Relaxed structures from a DFT study of HI adsorbed on Ru(0001) precovered with 5.9 I per nm²

They can include metastable forms and reference structures, such as a clean host or a free molecule. Learned potentials proposed many of the starting structures, and made any amorphous part.

A slab (HI7Ru64), relaxed in rev-vdW-DF2 with the first 32 atoms held:
72
Lattice="10.8425 0 0 -5.4212 9.3898 0 0 0 25" pbc="T T F"
Ru 0 1.565 6
Ru 2.711 1.565 6
Ru 5.421 1.565 6
Ru 8.132 1.565 6
Ru -1.355 3.912 6
Ru 1.355 3.912 6
Ru 4.066 3.912 6
Ru 6.777 3.912 6
Ru -2.711 6.26 6
Ru 0 6.26 6
Ru 2.711 6.26 6
Ru 5.421 6.26 6
Ru -4.066 8.607 6
Ru -1.355 8.607 6
Ru 1.355 8.607 6
Ru 4.066 8.607 6
Ru 1.355 0.783 8.138
Ru 4.066 0.783 8.138
Ru 6.777 0.783 8.138
Ru 9.487 0.783 8.138
Ru 0 3.13 8.138
Ru 2.711 3.13 8.138
Ru 5.421 3.13 8.138
Ru 8.132 3.13 8.138
Ru -1.355 5.477 8.138
Ru 1.355 5.477 8.138
Ru 4.066 5.477 8.138
Ru 6.777 5.477 8.138
Ru -2.711 7.825 8.138
Ru 0 7.825 8.138
Ru 2.711 7.825 8.138
Ru 5.421 7.825 8.138
Ru 0.001 1.55 10.263
Ru 2.716 1.565 10.27
Ru 5.432 1.562 10.273
Ru 8.133 1.567 10.267
Ru -1.345 3.915 10.264
Ru 1.368 3.906 10.264
Ru 4.068 3.917 10.276
Ru 6.78 3.921 10.267
Ru -2.707 6.258 10.27
Ru -0.003 6.251 10.273
Ru 2.721 6.259 10.284
Ru 5.421 6.254 10.286
Ru -4.063 8.611 10.272
Ru -1.352 8.607 10.254
Ru 1.36 8.603 10.27
Ru 4.062 8.6 10.275
Ru 1.376 0.797 12.338
Ru 4.067 0.778 12.309
Ru 6.787 0.776 12.345
Ru 9.479 0.771 12.317
Ru 0.006 3.116 12.296
Ru 2.723 3.112 12.332
Ru 5.448 3.144 12.315
Ru 8.137 3.138 12.304
Ru 1.354 5.444 12.313
Ru 6.794 5.499 12.335
Ru -2.702 7.825 12.305
Ru -0.004 7.829 12.303
Ru 2.68 7.828 12.339
Ru 5.401 7.845 12.327
Ru -1.362 5.469 12.354
Ru 4.067 5.481 12.377
I 3 1.606 14.628
I 6.889 2.662 14.619
I 0.156 4.415 14.611
I -3.043 6.6 14.659
I 1.177 8.179 14.664
I 4.923 9.274 14.717
I 4.021 5.369 15.119
H 4.273 7.025 15.377

A slab (HI7Ru64), relaxed in rev-vdW-DF2 with the first 32 atoms held:
72
Lattice="10.8425 0 0 -5.4212 9.3898 0 0 0 25" pbc="T T F"
Ru 0 1.565 6
Ru 2.711 1.565 6
Ru 5.421 1.565 6
Ru 8.132 1.565 6
Ru -1.355 3.912 6
Ru 1.355 3.912 6
Ru 4.066 3.912 6
Ru 6.777 3.912 6
Ru -2.711 6.26 6
Ru 0 6.26 6
Ru 2.711 6.26 6
Ru 5.421 6.26 6
Ru -4.066 8.607 6
Ru -1.355 8.607 6
Ru 1.355 8.607 6
Ru 4.066 8.607 6
Ru 1.355 0.783 8.138
Ru 4.066 0.783 8.138
Ru 6.777 0.783 8.138
Ru 9.487 0.783 8.138
Ru 0 3.13 8.138
Ru 2.711 3.13 8.138
Ru 5.421 3.13 8.138
Ru 8.132 3.13 8.138
Ru -1.355 5.477 8.138
Ru 1.355 5.477 8.138
Ru 4.066 5.477 8.138
Ru 6.777 5.477 8.138
Ru -2.711 7.825 8.138
Ru 0 7.825 8.138
Ru 2.711 7.825 8.138
Ru 5.421 7.825 8.138
Ru 0.005 1.566 10.259
Ru 2.715 1.563 10.272
Ru 5.415 1.556 10.268
Ru 8.135 1.567 10.268
Ru -1.349 3.912 10.276
Ru 1.365 3.91 10.277
Ru 4.063 3.916 10.262
Ru 6.777 3.903 10.261
Ru -2.697 6.253 10.269
Ru -0.001 6.26 10.283
Ru 2.714 6.269 10.269
Ru 5.436 6.264 10.264
Ru -4.065 8.6 10.273
Ru -1.343 8.604 10.281
Ru 1.355 8.597 10.279
Ru 4.073 8.606 10.269
Ru 1.355 0.789 12.307
Ru 4.04 0.783 12.335
Ru 6.758 0.793 12.314
Ru 9.496 0.793 12.303
Ru -0.006 3.129 12.322
Ru 2.72 3.122 12.349
Ru 5.413 3.126 12.302
Ru 8.123 3.128 12.332
Ru -1.352 5.445 12.345
Ru 1.389 5.494 12.322
Ru 4.075 5.486 12.299
Ru 6.787 5.47 12.303
Ru -2.708 7.792 12.318
Ru 2.73 7.849 12.332
Ru 0.004 7.824 12.378
Ru 5.411 7.828 12.352
I 2.594 1.201 14.645
I 6.516 2.315 14.607
I 2.895 5.071 14.639
I -3.738 6.715 14.648
I 3.907 8.888 14.625
I -0.826 4.043 14.734
I 0.065 7.933 15.12
H -0.193 6.279 15.393

A slab (HI7Ru64), relaxed in rev-vdW-DF2 with the first 32 atoms held:
72
Lattice="10.8425 0 0 -5.4212 9.3898 0 0 0 25" pbc="T T F"
Ru 0 1.565 6
Ru 2.711 1.565 6
Ru 5.421 1.565 6
Ru 8.132 1.565 6
Ru -1.355 3.912 6
Ru 1.355 3.912 6
Ru 4.066 3.912 6
Ru 6.777 3.912 6
Ru -2.711 6.26 6
Ru 0 6.26 6
Ru 2.711 6.26 6
Ru 5.421 6.26 6
Ru -4.066 8.607 6
Ru -1.355 8.607 6
Ru 1.355 8.607 6
Ru 4.066 8.607 6
Ru 1.355 0.783 8.138
Ru 4.066 0.783 8.138
Ru 6.777 0.783 8.138
Ru 9.487 0.783 8.138
Ru 0 3.13 8.138
Ru 2.711 3.13 8.138
Ru 5.421 3.13 8.138
Ru 8.132 3.13 8.138
Ru -1.355 5.477 8.138
Ru 1.355 5.477 8.138
Ru 4.066 5.477 8.138
Ru 6.777 5.477 8.138
Ru -2.711 7.825 8.138
Ru 0 7.825 8.138
Ru 2.711 7.825 8.138
Ru 5.421 7.825 8.138
Ru 2.712 1.566 10.245
Ru 0 1.565 10.267
Ru 5.425 1.557 10.256
Ru 8.137 1.564 10.273
Ru -1.356 3.916 10.282
Ru 1.36 3.915 10.269
Ru 4.077 3.91 10.267
Ru 6.791 3.911 10.263
Ru -2.697 6.259 10.28
Ru 0.011 6.252 10.29
Ru 2.711 6.262 10.283
Ru 5.423 6.26 10.273
Ru -4.062 8.603 10.264
Ru -1.358 8.593 10.267
Ru 1.365 8.602 10.277
Ru 4.063 8.603 10.274
Ru 1.362 0.772 12.304
Ru 4.061 0.787 12.291
Ru 6.763 0.782 12.324
Ru 9.475 0.791 12.325
Ru 0.024 3.138 12.322
Ru 2.721 3.116 12.298
Ru 5.436 3.126 12.304
Ru 8.136 3.109 12.335
Ru 4.076 5.469 12.327
Ru 6.779 5.461 12.313
Ru -2.735 7.832 12.333
Ru -0.006 7.839 12.325
Ru 5.429 7.841 12.321
Ru -1.356 5.489 12.374
Ru 1.373 5.451 12.351
Ru 2.719 7.814 12.353
I 5.24 0.084 14.57
I 1.523 3.65 14.598
I 5.526 4.561 14.576
I -4.121 8.678 14.585
I 8.748 1.913 14.731
I 2.858 7.375 14.982
I -1.471 5.808 15.107
H -1.638 4.14 15.416

A slab (HI7Ru64), relaxed in rev-vdW-DF2 with the first 32 atoms held:
72
Lattice="10.8425 0 0 -5.4212 9.3898 0 0 0 25" pbc="T T F"
Ru 0 1.565 6
Ru 2.711 1.565 6
Ru 5.421 1.565 6
Ru 8.132 1.565 6
Ru -1.355 3.912 6
Ru 1.355 3.912 6
Ru 4.066 3.912 6
Ru 6.777 3.912 6
Ru -2.711 6.26 6
Ru 0 6.26 6
Ru 2.711 6.26 6
Ru 5.421 6.26 6
Ru -4.066 8.607 6
Ru -1.355 8.607 6
Ru 1.355 8.607 6
Ru 4.066 8.607 6
Ru 1.355 0.783 8.138
Ru 4.066 0.783 8.138
Ru 6.777 0.783 8.138
Ru 9.487 0.783 8.138
Ru 0 3.13 8.138
Ru 2.711 3.13 8.138
Ru 5.421 3.13 8.138
Ru 8.132 3.13 8.138
Ru -1.355 5.477 8.138
Ru 1.355 5.477 8.138
Ru 4.066 5.477 8.138
Ru 6.777 5.477 8.138
Ru -2.711 7.825 8.138
Ru 0 7.825 8.138
Ru 2.711 7.825 8.138
Ru 5.421 7.825 8.138
Ru 0.014 1.558 10.269
Ru 2.71 1.564 10.283
Ru 5.425 1.574 10.27
Ru 8.147 1.569 10.263
Ru -1.354 3.905 10.273
Ru 1.368 3.909 10.281
Ru 4.066 3.902 10.28
Ru 6.783 3.911 10.269
Ru -2.705 6.261 10.259
Ru 0.005 6.258 10.272
Ru 2.704 6.25 10.268
Ru 5.425 6.262 10.268
Ru -4.059 8.607 10.276
Ru -1.345 8.605 10.277
Ru 1.352 8.611 10.262
Ru 4.067 8.598 10.261
Ru 1.359 0.75 12.345
Ru 4.1 0.799 12.322
Ru 6.787 0.79 12.299
Ru 9.498 0.775 12.303
Ru 0.004 3.097 12.318
Ru 5.441 3.154 12.332
Ru -1.355 5.484 12.307
Ru 1.33 5.478 12.335
Ru 4.048 5.488 12.314
Ru 6.786 5.488 12.303
Ru -2.716 7.824 12.323
Ru 0.01 7.817 12.349
Ru 2.702 7.821 12.302
Ru 5.412 7.823 12.332
Ru 2.715 3.128 12.378
Ru 8.122 3.133 12.351
I 5.606 0.378 14.64
I -1.022 2.017 14.649
I 6.621 4.192 14.623
I -0.114 5.896 14.645
I 3.813 7.014 14.605
I -3.529 8.742 14.736
I 2.779 3.236 15.121
H 2.531 1.578 15.388
